Relaxed structures from a DFT study of the aqueous cleavage of the Si-H bond of Si(SiH3)3-H (a cluster model of silicon) by F⁻ with NH4⁺; 3 further explicit waters, its parts already together

They can include metastable forms and fragments. Learned potentials proposed many of the starting structures.

The reactants' complex (1 F, 20 H, 1 N, 3 O and 4 Si atoms, singlet), relaxed in B3LYP-D4 in a continuum of water:
29
pbc="F F F"
Si 1.022 -0.917 2.755
Si 0.01 1.139 2.257
Si 1.147 2.214 0.507
Si -2.259 0.857 1.738
H 0.108 2.015 3.467
F -0.243 -0.618 0.003
N -1.196 0.409 -2.217
O -1.571 -2.878 0.043
O 1.325 0.167 -3.509
O 1.919 -1.299 -1.278
H 1.606 -0.894 4.128
H 2.134 -1.222 1.819
H 0.046 -2.036 2.719
H 2.316 1.418 0.05
H 1.661 3.543 0.943
H 0.26 2.45 -0.662
H -2.682 -0.561 1.868
H -2.57 1.32 0.36
H -3.114 1.654 2.664
H -0.368 0.387 -2.852
H -1.517 1.374 -2.096
H -1.957 -0.15 -2.616
H -0.892 0.006 -1.281
H -1.053 -2.031 0.049
H -0.957 -3.539 -0.308
H 1.636 -0.391 -2.751
H 1.38 -0.407 -4.287
H 1.126 -1.048 -0.728
H 2.682 -0.96 -0.787

The products' complex (1 F, 20 H, 1 N, 3 O and 4 Si atoms, singlet), relaxed in B3LYP-D4 in a continuum of water:
29
pbc="F F F"
Si 1.861 -1.724 1.296
Si -0.221 -1.422 0.246
Si -2.22 -1.308 1.48
Si -0.268 -1.182 -2.095
H -0.116 -2.636 3.917
F -0.441 -3.198 -0.032
N 1.912 1.856 -0.896
O -0.014 0.461 0.444
O 0.036 3.448 -2.306
O -1.79 1.998 -0.881
H 2.949 -1.184 0.425
H 2.225 -3.134 1.613
H 1.941 -0.95 2.57
H -2.058 -0.459 2.698
H -2.758 -2.623 1.93
H -3.295 -0.66 0.671
H 0.674 -2.144 -2.739
H 0.088 0.172 -2.605
H -1.622 -1.502 -2.634
H 1.226 1.275 -0.331
H 2.543 2.367 -0.271
H 2.468 1.249 -1.507
H 1.358 2.529 -1.474
H -0.275 -3.288 3.558
H 0.017 0.758 1.367
H -0.702 3.017 -1.802
H -0.002 4.385 -2.063
H -1.173 1.434 -0.337
H -2.343 2.466 -0.239

An intermediate (1 F, 20 H, 1 N, 3 O and 4 Si atoms, singlet), relaxed in B3LYP-D4 in a continuum of water:
29
pbc="F F F"
Si -2.222 3.33 0.153
Si -0.026 2.275 -0.296
Si -0.219 0.978 1.646
Si -0.849 1.39 -2.304
H 0.633 3.612 -0.258
F 1.721 1.564 -0.65
N -0.548 -2.312 -0.541
O 0.263 -3.193 2.001
O 1.903 -1.008 -1.009
O 2.746 -2.289 1.283
H -2.33 3.992 1.498
H -2.547 4.437 -0.811
H -3.436 2.446 0.098
H -0.402 1.845 2.846
H 0.914 0.059 1.948
H -1.444 0.132 1.543
H -1.549 2.431 -3.11
H -1.871 0.35 -1.982
H 0.149 0.745 -3.205
H -0.388 -2.674 0.431
H -0.711 -3.095 -1.183
H -1.365 -1.693 -0.557
H 0.31 -1.786 -0.832
H -0.061 -2.635 2.724
H 1.192 -2.89 1.837
H 1.87 -0.018 -0.902
H 2.355 -1.171 -1.851
H 3.378 -2.986 1.052
H 2.533 -1.837 0.43
